Relaxed structures from a DFT study of interstitial C at the C core of the basal 30° Shockley partial in SiC (P63mc)

They can include metastable forms and reference structures, such as a clean host or a free molecule. Learned potentials proposed many of the starting structures, and made any amorphous part.

The defect in the dipole's cell (C449Si448, charge -2), relaxed in r2SCAN:
897
Lattice="19.1785 -20.1684 -0.681 18.2296 20.1684 0.7312 0 0 12.3107" pbc="T T T"
C 15.378 -0.332 0.036
C 19.053 -2.834 0.144
Si 20.816 -2.2 0.123
Si 11.775 0.257 0.082
C 17.269 -17.956 0.199
Si 20.836 -17.332 0.206
C 20.897 -5.353 0.237
Si 19.103 -4.728 0.22
C 13.734 -2.861 0.242
C 24.433 -2.8 0.181
Si 15.475 -2.219 0.166
Si 26.209 -2.137 0.195
C 15.552 -15.435 0.288
C 20.885 -15.439 0.257
Si 19.114 -14.808 0.264
C 19.14 -12.912 0.293
C 24.499 -12.921 0.32
Si 15.584 -12.286 0.324
Si 20.925 -12.289 0.295
C 15.592 -10.404 0.322
C 20.932 -10.397 0.303
Si 17.368 -9.77 0.3
Si 22.714 -9.762 0.325
C 17.361 -7.879 0.28
C 22.706 -7.86 0.317
Si 15.579 -7.257 0.293
Si 20.917 -7.243 0.281
C 15.56 -5.375 0.26
Si 13.774 -4.748 0.296
Si 24.473 -4.696 0.276
C 13.806 -12.905 0.364
C 10.258 -10.393 0.427
C 26.288 -10.401 0.388
Si 12.036 -9.77 0.373
C 12.034 -7.893 0.351
Si 10.254 -7.274 0.412
Si 26.285 -7.211 0.393
C 10.253 -5.41 0.421
C 26.282 -5.299 0.359
Si 10.233 -2.258 0.443
C 10.219 -0.47 0.442
Si 28.071 -9.768 0.454
C 28.067 -7.854 0.479
Si 8.483 -4.777 0.516
Si 29.897 -4.699 0.546
C 31.674 -5.35 0.6
C 8.481 -2.915 0.593
C 29.941 -2.801 0.606
C 3.219 -2.844 0.682
Si 5.005 -2.218 0.671
Si 31.755 -2.192 0.694
C 5.063 -0.324 0.784
C 31.88 -0.297 0.842
Si 8.658 0.246 0.805
Si 3.325 0.312 0.797
Si 35.423 0.321 0.847
Si 30.143 0.344 0.913
C 3.421 2.206 0.889
C 8.82 2.144 1.037
C 30.203 2.241 1.027
Si 7.044 2.794 0.963
Si 33.741 2.845 0.966
C 7.082 4.697 1.01
Si 5.302 5.341 0.975
Si 7.112 7.86 1.047
Si 28.481 2.971 1.142
Si 10.698 5.294 1.128
Si 32.018 5.375 1.071
C 10.691 7.215 1.128
C 28.491 4.825 1.163
Si 26.711 5.42 1.24
C 26.709 7.295 1.232
Si 12.473 7.852 1.205
Si 28.488 7.906 1.172
C 12.466 9.756 1.217
Si 24.928 10.4 1.23
C 24.928 12.276 1.228
C 25 2.251 1.313
Si 12.525 2.779 1.335
C 12.502 4.687 1.252
C 17.868 4.726 1.35
C 23.183 4.751 1.319
Si 16.076 5.347 1.318
Si 21.404 5.372 1.339
C 16.054 7.246 1.28
C 21.385 7.263 1.308
Si 17.828 7.875 1.302
Si 23.154 7.896 1.285
C 17.819 9.765 1.293
C 23.15 9.773 1.268
Si 14.249 10.389 1.263
Si 19.598 10.399 1.295
C 14.254 12.292 1.285
C 19.604 12.292 1.305
Si 12.474 12.923 1.251
Si 17.83 12.916 1.313
Si 23.162 12.912 1.276
C 17.853 14.805 1.347
C 23.175 14.791 1.311
Si 16.084 15.439 1.345
Si 21.415 15.434 1.348
Si 25.074 0.352 1.434
C 14.354 2.19 1.408
C 19.71 2.215 1.418
Si 17.918 2.834 1.413
Si 23.224 2.864 1.367
C 16.132 17.334 1.408
Si 17.925 17.964 1.428
C 18.061 -0.321 1.547
C 23.344 -0.298 1.52
Si 19.805 0.319 1.518
C 18 19.86 1.51
C 12.76 -0.361 1.65
Si 14.485 0.289 1.575
C 19.929 -17.958 1.731
Si 18.168 -17.329 1.746
C 16.394 -2.846 1.708
C 21.732 -2.823 1.686
Si 18.146 -2.21 1.668
Si 23.5 -2.182 1.683
C 18.214 -15.439 1.798
Si 16.447 -14.805 1.826
Si 21.792 -14.813 1.805
C 21.817 -12.913 1.833
Si 18.252 -12.289 1.836
C 18.26 -10.401 1.839
Si 20.038 -9.767 1.838
C 14.7 -7.888 1.842
C 20.031 -7.871 1.822
Si 18.246 -7.251 1.812
C 18.226 -5.365 1.771
C 23.583 -5.334 1.817
Si 16.437 -4.737 1.78
Si 21.781 -4.718 1.77
C 27.208 -2.721 1.815
Si 12.841 -2.24 1.791
C 16.47 -12.913 1.855
Si 12.924 -12.274 1.913
Si 23.607 -12.294 1.856
C 12.929 -10.4 1.904
C 23.61 -10.394 1.872
Si 14.704 -9.772 1.864
Si 25.394 -9.76 1.917
C 25.388 -7.846 1.921
Si 12.918 -7.269 1.878
Si 23.597 -7.23 1.861
C 12.909 -5.398 1.858
Si 11.13 -4.776 1.949
Si 27.192 -4.655 1.904
Si 9.366 -9.771 1.974
C 9.363 -7.9 1.96
Si 7.589 -7.275 2.027
Si 28.966 -7.224 2.036
C 11.109 -2.907 1.97
C 7.594 -5.409 2.058
C 28.976 -5.317 2.053
Si 5.839 -4.748 2.12
Si 29.053 -2.16 2.146
Si 32.584 -4.722 2.164
C 5.862 -2.86 2.191
C 32.633 -2.825 2.233
Si 2.352 -2.207 2.232
Si 7.649 -2.25 2.159
Si 34.434 -2.201 2.274
C 7.721 -0.36 2.311
C 2.42 -0.312 2.319
Si 0.671 0.319 2.332
Si 5.986 0.29 2.336
Si 27.636 0.549 2.347
C 34.52 -0.306 2.374
Si 32.764 0.329 2.408
Si 4.34 2.823 2.448
C 29.275 -0.294 2.457
C 6.108 2.185 2.469
C 32.845 2.219 2.5
C 4.389 4.72 2.499
Si 9.782 2.723 2.627
Si 31.093 2.861 2.568
C 9.795 4.653 2.638
C 31.125 4.749 2.615
Si 8.003 5.308 2.57
C 8.009 7.226 2.591
C 27.621 2.367 2.705
Si 29.371 5.418 2.694
C 29.377 7.293 2.703
Si 9.794 7.85 2.656
C 9.788 9.759 2.682
Si 11.57 10.393 2.747
Si 25.852 2.917 2.823
C 25.828 4.789 2.797
Si 13.397 5.328 2.791
Si 24.054 5.396 2.843
C 13.378 7.235 2.758
C 18.722 7.255 2.847
C 24.044 7.279 2.821
Si 15.155 7.865 2.808
Si 20.494 7.884 2.845
Si 25.819 7.903 2.777
C 15.146 9.76 2.807
C 20.486 9.769 2.832
C 25.817 9.773 2.76
Si 16.927 10.394 2.831
Si 22.263 10.403 2.812
C 11.57 12.302 2.775
C 16.933 12.292 2.847
C 22.267 12.289 2.817
Si 15.155 12.916 2.834
Si 20.498 12.916 2.845
C 11.619 2.138 2.87
C 22.359 2.229 2.925
Si 15.246 2.823 2.932
Si 20.578 2.846 2.945
C 15.197 4.717 2.858
C 20.529 4.735 2.888
Si 18.745 5.359 2.883
C 15.179 14.808 2.868
C 20.517 14.801 2.88
Si 18.753 15.437 2.897
C 26.055 -0.248 2.988
Si 22.446 0.335 3.039
C 17.051 2.208 2.963
C 18.794 17.331 2.957
C 15.449 -0.334 3.104
C 20.703 -0.311 3.08
Si 17.171 0.311 3.071
C 19.053 -2.834 3.224
Si 15.499 -2.222 3.241
Si 20.814 -2.199 3.202
Si 11.809 0.234 3.179
C 17.269 -17.956 3.276
Si 20.837 -17.333 3.284
C 20.886 -15.44 3.335
Si 19.114 -14.809 3.342
C 15.569 -5.38 3.337
C 20.897 -5.353 3.316
Si 19.103 -4.728 3.299
C 13.762 -2.875 3.316
C 24.449 -2.787 3.257
Si 26.236 -2.118 3.279
C 15.552 -15.435 3.365
C 13.806 -12.905 3.441
C 19.14 -12.913 3.371
C 24.5 -12.922 3.397
Si 15.585 -12.288 3.401
Si 20.926 -12.29 3.373
C 15.594 -10.406 3.399
C 20.932 -10.397 3.381
Si 17.369 -9.771 3.378
Si 22.714 -9.763 3.403
C 12.035 -7.898 3.429
C 17.365 -7.881 3.357
C 22.706 -7.861 3.395
Si 15.583 -7.26 3.37
Si 20.918 -7.244 3.36
C 26.283 -5.298 3.435
Si 13.785 -4.758 3.373
Si 24.479 -4.69 3.353
C 10.257 -10.394 3.504
C 26.288 -10.401 3.465
Si 12.037 -9.774 3.45
Si 28.072 -9.768 3.531
Si 10.252 -7.286 3.488
Si 26.286 -7.211 3.47
C 10.25 -5.428 3.496
C 28.068 -7.853 3.556
Si 8.48 -4.791 3.594
Si 29.895 -4.7 3.629
Si 10.255 -2.341 3.575
C 31.673 -5.35 3.679
C 8.481 -2.922 3.665
C 29.937 -2.803 3.696
Si 4.997 -2.219 3.748
C 3.214 -2.844 3.756
Si 31.75 -2.187 3.779
C 5.069 -0.325 3.853
C 31.86 -0.293 3.938
Si 8.603 0.237 3.862
Si 3.328 0.311 3.871
Si 35.425 0.321 3.925
C 10.269 -0.515 4.029
Si 30.103 0.352 4.008
C 3.422 2.205 3.966
Si 7.043 2.794 4.04
Si 33.741 2.846 4.043
C 8.822 2.133 4.103
C 30.205 2.239 4.111
C 7.085 4.695 4.087
Si 5.303 5.34 4.053
Si 32.019 5.375 4.148
Si 7.113 7.86 4.124
Si 28.475 2.927 4.229
C 28.487 4.801 4.245
Si 10.705 5.303 4.197
C 10.694 7.22 4.203
Si 28.487 7.906 4.25
C 12.509 4.693 4.319
Si 26.712 5.414 4.318
C 26.71 7.291 4.309
Si 12.475 7.854 4.282
C 12.467 9.757 4.295
C 23.149 9.772 4.345
Si 14.25 10.39 4.34
Si 24.926 10.397 4.306
C 24.926 12.271 4.302
Si 12.474 12.923 4.329
C 24.999 2.26 4.388
Si 12.546 2.791 4.396
Si 23.224 2.865 4.443
C 17.868 4.726 4.43
C 23.182 4.752 4.397
Si 16.076 5.348 4.398
Si 21.404 5.372 4.416
C 16.053 7.247 4.359
C 21.384 7.263 4.386
Si 17.828 7.875 4.38
Si 23.153 7.895 4.361
C 17.819 9.765 4.371
Si 19.598 10.399 4.373
C 14.254 12.292 4.363
C 19.604 12.292 4.383
Si 17.83 12.916 4.392
Si 23.16 12.909 4.352
C 17.853 14.805 4.426
C 23.171 14.788 4.386
Si 16.084 15.438 4.423
Si 21.413 15.433 4.425
Si 25.113 0.369 4.495
C 14.374 2.195 4.473
C 19.711 2.216 4.5
Si 17.92 2.835 4.495
C 16.133 17.334 4.485
Si 17.926 17.964 4.507
C 18.062 -0.319 4.64
C 23.364 -0.289 4.582
Si 14.562 0.295 4.615
Si 19.806 0.32 4.605
C 18.001 19.86 4.589
C 12.887 -0.364 4.659
C 19.931 -17.959 4.809
Si 18.169 -17.33 4.825
Si 21.783 -4.716 4.847
C 16.397 -2.845 4.793
C 21.735 -2.82 4.762
Si 18.148 -2.208 4.751
Si 23.505 -2.174 4.757
C 18.214 -15.439 4.876
Si 16.447 -14.805 4.905
Si 21.793 -14.813 4.883
C 16.47 -12.913 4.933
C 21.817 -12.913 4.911
Si 18.252 -12.289 4.914
Si 23.608 -12.295 4.934
C 18.26 -10.402 4.917
C 23.61 -10.395 4.95
Si 14.706 -9.776 4.942
Si 20.038 -9.767 4.916
C 14.706 -7.895 4.919
C 20.031 -7.872 4.9
Si 18.246 -7.252 4.89
Si 23.598 -7.23 4.937
C 12.926 -5.419 4.934
C 18.227 -5.365 4.85
C 23.584 -5.334 4.891
Si 16.439 -4.737 4.859
C 27.199 -2.731 4.896
Si 12.863 -2.261 4.856
Si 12.924 -12.274 4.99
C 12.929 -10.401 4.982
Si 25.395 -9.76 4.994
C 9.362 -7.904 5.038
C 25.389 -7.846 4.999
Si 12.926 -7.281 4.955
Si 11.147 -4.814 5.022
Si 27.189 -4.658 4.982
C 11.156 -2.99 5.039
Si 9.365 -9.774 5.053
Si 7.587 -7.283 5.102
Si 28.966 -7.226 5.114
C 7.586 -5.425 5.126
C 28.974 -5.321 5.132
Si 5.834 -4.755 5.195
Si 32.585 -4.723 5.241
Si 7.615 -2.261 5.23
Si 29.024 -2.148 5.225
C 5.842 -2.87 5.26
C 32.638 -2.828 5.308
Si 2.357 -2.208 5.313
Si 34.437 -2.201 5.351
C 7.665 -0.368 5.373
C 2.429 -0.312 5.398
C 34.527 -0.306 5.449
Si 0.675 0.317 5.411
Si 5.968 0.292 5.423
C 29.163 -0.263 5.518
Si 32.776 0.331 5.477
C 6.107 2.185 5.544
Si 4.342 2.825 5.526
C 10.335 -0.479 5.636
C 32.848 2.22 5.577
Si 31.097 2.863 5.642
C 4.39 4.72 5.576
Si 8.006 5.308 5.647
Si 9.809 2.756 5.685
C 9.805 4.669 5.705
C 31.127 4.75 5.692
C 8.009 7.226 5.668
Si 9.795 7.848 5.735
C 27.592 2.371 5.779
Si 29.372 5.42 5.764
C 13.376 7.234 5.837
C 29.378 7.294 5.778
C 9.788 9.758 5.76
C 25.815 9.772 5.837
Si 11.571 10.392 5.825
C 11.662 2.171 5.93
Si 25.838 2.928 5.898
C 15.193 4.716 5.939
C 25.822 4.795 5.877
Si 13.393 5.327 5.872
Si 24.051 5.399 5.921
C 18.722 7.255 5.926
C 24.042 7.281 5.898
Si 15.154 7.865 5.887
Si 20.494 7.884 5.923
Si 25.818 7.903 5.854
C 15.145 9.76 5.885
C 20.486 9.769 5.91
Si 16.927 10.394 5.909
Si 22.264 10.402 5.89
C 11.57 12.302 5.853
C 16.933 12.291 5.925
C 22.268 12.287 5.894
Si 15.155 12.915 5.912
Si 20.499 12.917 5.924
C 15.18 14.807 5.946
C 25.949 -0.285 6.044
C 17.044 2.208 6.044
C 22.363 2.229 6.004
Si 15.24 2.822 6.013
Si 20.579 2.846 6.024
C 20.53 4.735 5.967
Si 18.745 5.36 5.963
C 20.518 14.802 5.959
Si 18.754 15.437 5.975
C 18.796 17.331 6.036
Si 11.926 0.271 6.098
Si 22.458 0.335 6.11
Si 27.591 0.553 6.142
C 15.419 -0.33 6.204
C 20.712 -0.311 6.16
Si 17.155 0.311 6.165
C 19.055 -2.833 6.305
C 24.433 -2.8 6.336
Si 15.495 -2.219 6.324
Si 20.817 -2.199 6.282
C 17.269 -17.957 6.354
Si 20.839 -17.334 6.362
C 15.552 -15.435 6.444
C 20.887 -15.441 6.412
Si 19.115 -14.809 6.42
C 19.14 -12.913 6.448
C 17.364 -7.88 6.435
Si 15.582 -7.259 6.448
Si 20.918 -7.243 6.437
C 15.568 -5.378 6.415
C 20.898 -5.353 6.393
Si 19.104 -4.728 6.378
Si 24.473 -4.696 6.431
C 13.757 -2.868 6.401
Si 26.208 -2.137 6.35
C 13.806 -12.905 6.52
C 24.502 -12.924 6.475
Si 15.585 -12.288 6.48
Si 20.926 -12.289 6.45
C 15.593 -10.406 6.478
C 20.932 -10.397 6.459
C 26.288 -10.401 6.543
Si 12.037 -9.774 6.529
Si 17.369 -9.771 6.456
Si 22.714 -9.763 6.481
C 12.034 -7.899 6.506
C 22.707 -7.86 6.473
Si 26.285 -7.212 6.549
C 26.281 -5.299 6.514
Si 13.783 -4.755 6.451
Si 10.178 -2.217 6.547
C 10.257 -10.396 6.583
Si 28.072 -9.769 6.609
C 28.067 -7.854 6.635
Si 10.25 -7.287 6.567
C 10.244 -5.432 6.567
Si 8.949 0.277 6.622
Si 8.474 -4.791 6.652
Si 29.897 -4.699 6.701
C 8.448 -2.944 6.701
C 31.674 -5.35 6.756
C 3.222 -2.844 6.837
C 29.941 -2.801 6.761
Si 5.016 -2.226 6.84
Si 31.755 -2.192 6.85
C 5.079 -0.327 6.942
C 31.88 -0.297 6.997
Si 3.336 0.309 6.956
Si 35.423 0.321 7.003
C 3.425 2.204 7.044
Si 30.143 0.344 7.068
C 8.858 2.137 7.141
Si 7.064 2.774 7.104
Si 33.741 2.845 7.121
Si 5.309 5.335 7.13
C 30.203 2.241 7.183
C 7.092 4.686 7.162
Si 32.018 5.375 7.226
Si 7.113 7.858 7.202
Si 28.481 2.971 7.298
C 28.491 4.825 7.319
Si 10.697 5.295 7.285
C 10.69 7.215 7.285
Si 28.488 7.904 7.328
C 12.502 4.696 7.405
Si 26.71 5.42 7.395
C 16.053 7.246 7.437
C 26.709 7.294 7.387
Si 12.473 7.851 7.362
Si 23.154 7.896 7.44
C 12.465 9.755 7.373
C 17.819 9.765 7.449
C 23.149 9.772 7.424
Si 14.249 10.389 7.418
Si 24.928 10.398 7.386
C 14.254 12.292 7.441
C 24.928 12.273 7.383
Si 12.474 12.923 7.406
Si 23.162 12.909 7.431
C 25 2.251 7.469
Si 12.531 2.797 7.484
Si 23.224 2.864 7.524
C 17.866 4.726 7.509
C 23.183 4.751 7.476
Si 16.074 5.347 7.478
Si 21.404 5.372 7.495
C 21.384 7.263 7.464
Si 17.827 7.875 7.458
Si 19.598 10.399 7.451
C 19.604 12.292 7.461
Si 17.831 12.916 7.469
C 17.854 14.805 7.504
C 23.174 14.784 7.465
Si 16.085 15.439 7.501
Si 21.418 15.434 7.504
Si 25.074 0.352 7.59
C 14.35 2.193 7.556
C 19.708 2.215 7.577
Si 17.915 2.835 7.574
C 16.133 17.334 7.564
Si 17.926 17.964 7.585
C 12.71 -0.352 7.742
C 18.056 -0.32 7.721
C 23.345 -0.298 7.678
Si 14.465 0.294 7.703
Si 19.803 0.32 7.683
C 18 19.86 7.667
C 21.732 -2.823 7.844
Si 18.145 -2.209 7.83
Si 23.501 -2.182 7.84
C 19.931 -17.958 7.886
Si 18.169 -17.329 7.902
C 18.225 -5.364 7.928
Si 16.436 -4.736 7.938
Si 21.782 -4.718 7.926
C 16.392 -2.844 7.873
Si 12.823 -2.244 7.919
C 18.215 -15.439 7.954
Si 16.447 -14.805 7.982
Si 21.793 -14.813 7.96
C 16.471 -12.913 8.011
C 21.817 -12.912 7.988
Si 18.252 -12.289 7.992
Si 23.607 -12.295 8.011
C 18.26 -10.401 7.995
C 23.61 -10.395 8.027
Si 14.703 -9.771 8.02
Si 20.038 -9.767 7.994
C 14.698 -7.886 7.996
C 20.03 -7.871 7.978
Si 12.916 -7.267 8.031
Si 18.245 -7.251 7.968
Si 23.598 -7.23 8.016
C 12.904 -5.394 8.007
C 23.583 -5.334 7.973
C 27.208 -2.721 7.971
Si 12.924 -12.274 8.069
C 12.928 -10.4 8.06
Si 9.366 -9.772 8.131
Si 25.394 -9.76 8.072
C 9.364 -7.902 8.118
C 25.388 -7.847 8.077
Si 11.121 -4.767 8.071
Si 27.192 -4.655 8.059
C 11.096 -2.895 8.06
C 9.163 -0.64 8.129
Si 7.591 -7.274 8.182
Si 28.966 -7.224 8.191
C 7.596 -5.411 8.21
C 28.977 -5.317 8.208
Si 5.84 -4.749 8.274
Si 32.584 -4.722 8.32
C 5.868 -2.882 8.345
Si 7.696 -2.242 8.329
Si 29.053 -2.16 8.301
C 32.633 -2.825 8.388
Si 2.359 -2.208 8.39
Si 34.434 -2.201 8.429
C 2.423 -0.312 8.473
C 34.52 -0.306 8.53
Si 0.674 0.318 8.487
Si 6.025 0.304 8.482
Si 27.636 0.549 8.503
C 29.275 -0.294 8.613
Si 32.764 0.329 8.563
C 6.119 2.198 8.616
Si 4.348 2.827 8.599
C 7.672 -0.425 8.691
C 32.845 2.219 8.655
Si 31.093 2.861 8.724
C 4.39 4.723 8.653
Si 8.002 5.303 8.724
C 8.008 7.223 8.746
Si 9.782 2.705 8.778
C 9.789 4.642 8.79
C 31.125 4.749 8.771
Si 29.371 5.418 8.85
Si 9.792 7.847 8.813
C 9.787 9.757 8.838
C 27.621 2.367 8.861
C 13.376 7.233 8.916
C 29.377 7.293 8.859
Si 25.819 7.904 8.933
C 25.816 9.773 8.916
Si 11.57 10.391 8.903
C 11.57 12.301 8.93
C 11.62 2.157 9.013
Si 25.853 2.917 8.979
C 15.189 4.713 9.017
C 20.528 4.735 9.045
C 25.828 4.789 8.953
Si 13.39 5.327 8.952
Si 18.744 5.359 9.04
Si 24.055 5.396 8.998
C 18.722 7.255 9.004
C 24.044 7.279 8.976
Si 15.153 7.865 8.965
Si 20.494 7.884 9.001
C 15.145 9.76 8.963
C 20.487 9.769 8.987
Si 16.926 10.394 8.986
Si 22.264 10.403 8.968
C 16.933 12.291 9.002
C 22.269 12.288 8.974
Si 15.155 12.915 8.99
Si 20.5 12.917 9.002
C 15.179 14.808 9.023
C 20.519 14.802 9.037
C 26.056 -0.248 9.144
C 17.035 2.206 9.121
C 22.358 2.229 9.082
Si 15.23 2.817 9.093
Si 20.576 2.847 9.102
Si 18.755 15.437 9.053
C 18.798 17.331 9.114
C 20.702 -0.312 9.239
Si 17.129 0.308 9.233
Si 22.446 0.334 9.196
C 15.375 -0.331 9.268
Si 11.761 0.257 9.257
C 17.269 -17.956 9.431
Si 20.84 -17.333 9.437
C 19.052 -2.834 9.383
C 24.45 -2.788 9.413
Si 15.473 -2.219 9.397
Si 20.813 -2.2 9.36
Si 26.237 -2.118 9.434
C 10.088 -0.494 9.375
C 15.552 -15.435 9.52
C 20.886 -15.439 9.489
Si 19.115 -14.809 9.497
C 19.14 -12.912 9.526
Si 20.925 -12.289 9.527
C 20.932 -10.397 9.537
Si 17.367 -9.769 9.533
C 17.361 -7.878 9.512
Si 15.577 -7.255 9.525
Si 20.917 -7.244 9.515
C 15.558 -5.373 9.491
C 20.896 -5.353 9.472
Si 13.769 -4.746 9.526
Si 19.102 -4.728 9.456
Si 24.48 -4.69 9.509
C 13.727 -2.857 9.47
C 13.806 -12.905 9.597
C 24.499 -12.922 9.553
Si 15.585 -12.286 9.557
C 15.592 -10.403 9.555
C 26.288 -10.401 9.621
Si 12.037 -9.77 9.606
Si 22.714 -9.763 9.558
C 12.035 -7.894 9.583
C 22.706 -7.861 9.55
Si 10.256 -7.274 9.64
Si 26.286 -7.212 9.625
C 10.256 -5.411 9.642
C 26.284 -5.299 9.59
Si 10.226 -2.316 9.649
C 10.258 -10.392 9.661
Si 28.071 -9.769 9.687
C 28.068 -7.854 9.712
Si 8.482 -4.79 9.75
C 31.673 -5.35 9.834
Si 29.895 -4.7 9.784
C 8.487 -2.943 9.842
C 3.225 -2.842 9.914
C 29.937 -2.803 9.851
Si 5.021 -2.217 9.891
Si 31.75 -2.187 9.934
C 5.077 -0.318 9.995
Si 3.336 0.312 10.021
C 31.86 -0.293 10.093
Si 35.425 0.321 10.079
C 3.426 2.207 10.118
Si 8.608 0.251 10.184
Si 30.103 0.352 10.163
Si 7.041 2.795 10.197
Si 33.741 2.846 10.198
C 7.084 4.696 10.244
Si 5.303 5.34 10.208
C 8.825 2.136 10.28
C 30.205 2.239 10.267
Si 32.019 5.375 10.303
Si 7.112 7.859 10.279
Si 28.475 2.927 10.385
C 28.487 4.801 10.4
Si 10.693 5.289 10.36
C 10.689 7.213 10.36
Si 12.471 7.85 10.439
Si 28.488 7.908 10.406
C 25 2.26 10.543
C 12.498 4.688 10.481
Si 26.713 5.415 10.473
C 16.053 7.245 10.514
C 21.385 7.264 10.541
C 26.71 7.292 10.465
Si 17.827 7.875 10.536
Si 23.155 7.897 10.517
C 12.465 9.755 10.45
C 17.819 9.765 10.527
C 23.15 9.774 10.501
Si 14.249 10.389 10.496
Si 19.598 10.399 10.528
Si 24.928 10.401 10.463
C 14.254 12.291 10.518
C 19.604 12.292 10.539
C 24.93 12.277 10.461
Si 12.473 12.922 10.484
Si 17.831 12.916 10.547
Si 23.162 12.911 10.51
C 23.176 14.786 10.546
C 14.341 2.19 10.636
Si 12.517 2.785 10.567
Si 23.225 2.865 10.598
C 17.865 4.724 10.585
C 23.183 4.752 10.552
Si 16.073 5.345 10.554
Si 21.405 5.373 10.571
C 17.854 14.805 10.581
Si 16.085 15.438 10.578
Si 21.419 15.435 10.581
C 16.134 17.334 10.64
C 23.365 -0.29 10.736
Si 25.113 0.369 10.65
C 19.705 2.215 10.654
Si 17.912 2.833 10.65
Si 17.927 17.964 10.662
C 18.002 19.86 10.743
C 12.699 -0.351 10.842
C 18.041 -0.321 10.79
Si 14.445 0.29 10.787
Si 19.793 0.318 10.757
C 16.381 -2.843 10.946
C 21.736 -2.82 10.917
Si 18.137 -2.21 10.904
Si 23.506 -2.174 10.912
C 19.931 -17.958 10.963
Si 18.169 -17.329 10.979
C 18.214 -15.439 11.031
Si 21.791 -14.812 11.038
Si 18.243 -7.25 11.045
C 18.221 -5.363 11.005
C 23.584 -5.334 11.047
Si 16.43 -4.735 11.014
Si 21.783 -4.716 11.002
Si 12.82 -2.236 11.012
Si 16.447 -14.805 11.06
C 16.47 -12.912 11.088
C 21.816 -12.912 11.066
Si 12.924 -12.272 11.146
Si 18.251 -12.288 11.069
Si 23.607 -12.293 11.089
C 12.929 -10.398 11.138
C 18.259 -10.401 11.072
C 23.61 -10.394 11.105
Si 14.703 -9.77 11.097
Si 20.037 -9.767 11.072
Si 25.394 -9.76 11.15
C 14.699 -7.887 11.074
C 20.029 -7.871 11.056
Si 12.918 -7.267 11.11
Si 23.598 -7.23 11.092
C 12.909 -5.397 11.089
Si 27.19 -4.658 11.138
C 27.199 -2.731 11.052
Si 9.367 -9.767 11.208
C 9.367 -7.893 11.194
C 25.389 -7.846 11.154
Si 11.13 -4.776 11.172
C 11.11 -2.918 11.182
Si 7.59 -7.274 11.263
Si 28.966 -7.226 11.269
C 7.594 -5.411 11.295
C 28.974 -5.321 11.287
Si 5.84 -4.748 11.351
Si 32.585 -4.724 11.396
C 5.858 -2.862 11.422
Si 7.639 -2.246 11.401
Si 29.024 -2.148 11.38
C 32.638 -2.828 11.463
Si 2.36 -2.207 11.464
Si 34.436 -2.201 11.505
C 2.428 -0.311 11.548
C 7.66 -0.362 11.628
C 34.527 -0.306 11.604
Si 0.675 0.318 11.564
Si 5.959 0.293 11.57
Si 32.776 0.331 11.632
C 29.163 -0.263 11.673
C 6.102 2.19 11.703
C 32.849 2.22 11.732
Si 4.338 2.827 11.68
C 4.387 4.722 11.732
Si 31.097 2.863 11.798
C 31.127 4.75 11.848
Si 8.002 5.308 11.805
C 8.007 7.226 11.825
C 27.592 2.371 11.934
Si 9.787 2.725 11.877
C 9.793 4.654 11.872
Si 29.372 5.421 11.919
C 29.378 7.295 11.933
Si 9.793 7.847 11.89
C 9.787 9.757 11.915
C 25.823 4.796 12.032
Si 13.389 5.322 12.029
C 13.375 7.23 11.993
Si 15.153 7.863 12.041
Si 25.819 7.905 12.01
C 15.144 9.759 12.04
C 25.818 9.776 11.993
Si 11.57 10.392 11.98
Si 22.264 10.403 12.046
C 11.57 12.301 12.008
C 11.625 2.161 12.105
Si 25.838 2.928 12.053
C 15.189 4.712 12.093
C 20.53 4.735 12.121
Si 18.746 5.359 12.116
Si 24.052 5.4 12.076
C 18.722 7.254 12.08
C 24.043 7.282 12.054
Si 20.494 7.884 12.078
C 20.487 9.769 12.065
Si 16.926 10.394 12.064
C 16.933 12.291 12.08
C 22.268 12.288 12.051
Si 15.155 12.915 12.067
Si 20.499 12.917 12.079
C 15.18 14.807 12.101
C 20.519 14.802 12.114
Si 18.755 15.438 12.13
C 25.949 -0.285 12.199
C 17.035 2.205 12.198
C 22.362 2.229 12.157
Si 15.229 2.816 12.17
Si 20.579 2.846 12.177
C 18.798 17.332 12.191
C 20.71 -0.312 12.308
Si 17.129 0.308 12.309
Si 22.457 0.335 12.262
Si 27.591 0.553 12.297
